Relaxed structures: I-42m NiSi3P4(102) on P42/nmc HfO2(100)

1 cell of NiSi3P4(102) on 4 of HfO2(100), with [010] along [001]; the film is strained by −0.1% and −2.4% in the plane and +0.8% along its normal. The learned potential PET-MAD placed the film on the substrate, for up to three pairs of terminations. DFT then relaxed up to 6 Å on each side of the interface, with the rest of the substrate held and the rest of the film rigid, and the same atoms of each slab alone.

The interface (44 Hf, 13 Ni, 88 O, 52 P and 39 Si atoms), relaxed in r2SCAN+rVV10:
236
Lattice="0 5.1523 0 -14.2569 0 0 0 0 56" pbc="T T F"
O -12.475 0.911 6.504
O -8.911 0.911 6.504
O -5.346 0.911 6.504
O -1.782 0.911 6.504
O -12.476 3.343 6.57
O -8.912 3.343 6.57
O -5.348 3.343 6.57
O -1.783 3.343 6.57
Hf -10.693 2.046 6.845
Hf -7.129 2.046 6.845
Hf -3.565 2.046 6.845
Hf -0.001 2.046 6.845
Hf -12.475 4.676 8.109
Hf -8.91 4.676 8.109
Hf -5.346 4.676 8.109
Hf -1.782 4.676 8.109
O -10.692 0.693 8.357
O -7.127 0.693 8.357
O -3.563 0.693 8.357
O 0.001 0.693 8.357
O -10.694 3.313 8.403
O -7.129 3.313 8.403
O -3.565 3.313 8.403
O -0.001 3.313 8.403
O -12.476 4.135 10.17
O -8.912 4.135 10.17
O -5.348 4.135 10.17
O -1.784 4.135 10.17
O -12.474 1.568 10.326
O -8.91 1.568 10.326
O -5.346 1.568 10.326
O -1.782 1.568 10.326
Hf -14.255 2.522 10.336
Hf -10.691 2.522 10.336
Hf -7.126 2.522 10.336
Hf -3.562 2.522 10.336
Hf -12.475 0 12.009
Hf -8.911 0 12.009
Hf -5.346 0 12.009
Hf -1.782 0 12.009
O -10.693 1.038 12.009
O -7.128 1.038 12.009
O -3.564 1.038 12.009
O 0 1.038 12.009
O -10.693 3.615 12.009
O -7.128 3.615 12.009
O -3.564 3.615 12.009
O 0 3.615 12.009
O -12.475 1.538 13.791
O -8.911 1.538 13.791
O -5.346 1.538 13.791
O -1.782 1.538 13.791
Hf -10.693 2.576 13.791
Hf -7.128 2.576 13.791
Hf -3.564 2.576 13.791
Hf 0 2.576 13.791
O -12.475 4.114 13.791
O -8.911 4.114 13.791
O -5.346 4.114 13.791
O -1.782 4.114 13.791
Hf -12.475 0 15.573
Hf -8.911 0 15.573
Hf -5.346 0 15.573
Hf -1.782 0 15.573
O -10.693 1.038 15.573
O -7.128 1.038 15.573
O -3.564 1.038 15.573
O 0 1.038 15.573
O -10.693 3.615 15.573
O -7.128 3.615 15.573
O -3.564 3.615 15.573
O 0 3.615 15.573
O -12.475 1.538 17.355
O -8.911 1.538 17.355
O -5.346 1.538 17.355
O -1.782 1.538 17.355
Hf -10.693 2.576 17.355
Hf -7.128 2.576 17.355
Hf -3.564 2.576 17.355
Hf 0 2.576 17.355
O -12.475 4.114 17.355
O -8.911 4.114 17.355
O -5.346 4.114 17.355
O -1.782 4.114 17.355
Hf -12.475 0 19.137
Hf -8.911 0 19.137
Hf -5.346 0 19.137
Hf -1.782 0 19.137
O -10.693 1.038 19.137
O -7.128 1.038 19.137
O -3.564 1.038 19.137
O 0 1.038 19.137
O -10.693 3.615 19.137
O -7.128 3.615 19.137
O -3.564 3.615 19.137
O 0 3.615 19.137
O -12.503 1.512 20.936
O -5.305 1.521 20.929
Hf -14.248 2.56 20.876
Hf -3.566 2.571 20.887
O -12.486 4.089 20.913
O -8.909 4.104 20.882
O -5.338 4.094 20.923
O -1.785 4.099 20.878
O -1.783 1.492 21.024
Hf -10.68 2.6 20.955
Hf -7.149 2.596 20.975
O -8.922 1.52 21.077
O -3.501 3.627 22.627
O -0.049 3.618 22.608
O -10.646 3.731 22.65
O -7.199 3.74 22.669
Hf -12.47 5 22.745
Hf -5.341 5.043 22.729
Hf -1.797 5.001 22.719
O -10.881 1.128 22.928
O -6.953 1.143 22.852
Hf -8.914 5.103 22.853
O -3.555 1.022 23.085
O -0.009 1.012 23.052
O -5.342 3.703 24.232
O -12.485 3.673 24.261
O -1.764 3.752 24.329
O -8.937 3.748 24.368
O -8.881 1.272 24.482
Hf -14.249 2.63 24.471
Hf -10.599 2.588 24.577
Hf -7.205 2.61 24.565
Hf -3.587 2.718 24.551
O -12.577 1.379 25.278
O -5.385 1.457 25.293
O -1.704 1.458 25.303
Ni -8.94 0.845 26.424
P -10.601 4.445 26.617
P -7.246 4.4 26.602
Si -12.454 0.486 26.688
Si -5.4 0.479 26.668
Si -1.822 0.469 26.651
P -3.597 4.326 26.682
P -0.019 4.268 26.704
P -8.925 1.817 28.314
Si -10.683 3.182 28.449
P -1.876 1.784 28.474
P -5.299 1.875 28.463
Ni -3.547 3.099 28.473
Si -7.142 3.189 28.47
P -12.432 1.759 28.566
Si -0.018 3.022 28.588
P -3.596 4.313 30.229
Ni -12.467 0.545 30.327
Si -1.803 0.5 30.329
Si -8.912 0.561 30.279
Si -5.348 0.555 30.295
P -10.756 4.421 30.315
P -14.172 4.429 30.35
P -7.117 4.353 30.416
P -12.48 1.761 32.082
P -5.408 1.843 32.141
P -1.773 1.747 32.231
P -8.818 1.845 32.175
Si -10.681 3.11 32.152
Ni -7.114 3.13 32.161
Si -3.555 3.117 32.158
Si -0.001 3.104 32.157
P -7.129 4.338 33.922
Si -12.461 0.54 33.998
Si -8.907 0.528 33.997
Si -5.329 0.534 33.992
Ni -1.762 0.553 34.001
P -3.467 4.421 34.015
P -0.057 4.419 33.98
P -10.678 4.323 34.071
P -8.962 1.843 35.82
P -1.777 1.761 35.761
Si -14.235 3.11 35.832
Ni -10.668 3.13 35.84
Si -7.11 3.117 35.838
Si -3.556 3.104 35.837
P -5.327 1.747 35.911
P -12.373 1.845 35.854
P -10.683 4.338 37.601
Si -12.461 0.528 37.677
Si -8.884 0.534 37.672
Si -1.758 0.54 37.678
Ni -5.317 0.553 37.68
P -7.022 4.421 37.694
P -3.611 4.419 37.66
P -14.233 4.323 37.751
P -5.332 1.761 39.441
P -12.517 1.843 39.5
P -1.67 1.845 39.534
Ni -14.222 3.13 39.52
Si -10.664 3.117 39.518
Si -7.11 3.104 39.516
Si -3.533 3.11 39.512
P -8.882 1.747 39.59
P -14.238 4.338 41.281
P -7.166 4.419 41.34
Si -12.438 0.534 41.352
Si -5.313 0.54 41.358
Si -1.759 0.528 41.356
Ni -8.871 0.553 41.36
P -3.53 4.323 41.43
P -10.576 4.421 41.374
P -8.886 1.761 43.121
P -5.225 1.845 43.214
P -1.814 1.843 43.18
Si -14.219 3.117 43.197
Si -10.664 3.104 43.196
Si -7.087 3.11 43.191
Ni -3.52 3.13 43.2
P -12.436 1.747 43.27
Si -1.79 0.531 45.027
Si -8.803 0.618 45.023
P -3.579 4.323 44.976
P -14.213 4.419 45.015
P -10.62 4.446 45.005
Si -5.302 0.606 45.068
P -7.053 4.381 45.078
Ni -12.415 0.476 45.165
P -12.502 2.102 46.613
P -1.769 1.725 46.938
P -8.662 1.892 46.88
P -5.465 1.891 46.92
Si -10.56 3.111 46.858
Si -3.529 3.146 46.987
Si -0.147 3.288 46.974
Ni -7.094 3.508 47.105
Si -12.389 0.147 47.55
Si -8.605 5.103 48.021
Si -5.507 5.058 48.11
Ni -1.754 5.13 48.126
P -10.629 4.397 48.665
P -14.056 4.517 48.759
P -3.597 4.266 48.864
P -7.117 4.477 49.445

The strained slab of I-42m NiSi3P4(102) alone (13 Ni, 52 P and 39 Si atoms), relaxed in r2SCAN+rVV10:
104
Lattice="0 5.1523 0 -14.2569 0 0 0 0 38.4" pbc="T T F"
P -3.579 4.303 7.475
P -7.09 4.141 7.967
P -10.894 4.384 8.034
P -0.041 4.313 8.209
Ni -8.949 4.888 8.833
Si -5.205 4.991 8.768
Si -2.065 5.033 8.831
Si -12.508 0.094 9.267
Ni -3.582 3.447 9.743
P -8.898 1.603 9.909
Si -7.21 3.095 9.879
Si -10.44 3.232 9.86
P -5.22 1.835 9.971
P -2.013 1.818 9.999
Si -0.074 3.02 10.017
P -12.38 2.022 10.236
Ni -12.484 0.42 11.706
Si -8.881 0.45 11.842
Si -5.359 0.526 11.811
P -10.711 4.326 11.841
P -3.615 4.295 11.765
Si -1.848 0.513 11.851
P -7.088 4.243 11.904
P -0.004 4.367 11.861
P -12.483 1.679 13.606
P -8.821 1.763 13.699
P -5.411 1.761 13.665
Si -10.684 3.028 13.676
Ni -7.117 3.047 13.684
Si -3.558 3.034 13.682
Si -0.004 3.021 13.681
P -1.776 1.664 13.755
P -7.132 4.255 15.445
Si -8.91 0.445 15.521
Si -12.464 0.458 15.522
Si -5.332 0.452 15.516
Ni -1.765 0.471 15.524
P -3.47 4.339 15.538
P -0.06 4.337 15.504
P -10.681 4.24 15.595
P -1.78 1.679 17.285
P -8.965 1.761 17.344
P -5.33 1.664 17.435
P -12.376 1.763 17.378
Si -14.238 3.028 17.356
Ni -10.671 3.047 17.364
Si -7.113 3.034 17.362
Si -3.559 3.021 17.361
P -10.686 4.255 19.125
Si -12.464 0.445 19.201
Si -8.887 0.452 19.196
Ni -5.32 0.471 19.204
Si -1.762 0.458 19.202
P -7.025 4.339 19.218
P -3.614 4.337 19.184
P -14.236 4.24 19.274
P -5.335 1.679 20.965
P -12.52 1.761 21.024
Ni -14.225 3.047 21.044
Si -10.667 3.034 21.042
Si -7.113 3.021 21.04
Si -3.536 3.028 21.036
P -8.885 1.664 21.114
P -1.673 1.763 21.058
P -14.241 4.255 22.805
Si -1.762 0.445 22.88
Si -12.441 0.452 22.875
Ni -8.874 0.471 22.884
Si -5.316 0.458 22.881
P -10.579 4.339 22.898
P -7.169 4.337 22.864
P -3.533 4.24 22.954
P -8.889 1.679 24.645
P -5.228 1.763 24.738
P -1.817 1.761 24.704
Si -14.222 3.034 24.721
Si -10.667 3.021 24.72
Si -7.09 3.028 24.715
Ni -3.523 3.047 24.724
P -12.439 1.664 24.794
Si -8.806 0.535 26.547
P -3.582 4.24 26.5
P -14.216 4.337 26.539
P -10.623 4.363 26.529
Si -1.793 0.448 26.551
Si -5.305 0.523 26.592
P -7.056 4.299 26.601
Ni -12.418 0.393 26.689
P -12.505 2.019 28.137
P -8.665 1.81 28.404
P -5.468 1.809 28.444
Si -10.563 3.029 28.382
P -1.772 1.643 28.461
Si -3.532 3.063 28.511
Si -0.15 3.205 28.498
Ni -7.097 3.425 28.629
Si -12.392 0.065 29.074
Si -8.608 5.02 29.545
Si -5.51 4.976 29.634
Ni -1.757 5.048 29.65
P -10.632 4.314 30.189
P -14.059 4.434 30.283
P -3.6 4.183 30.387
P -7.12 4.394 30.969
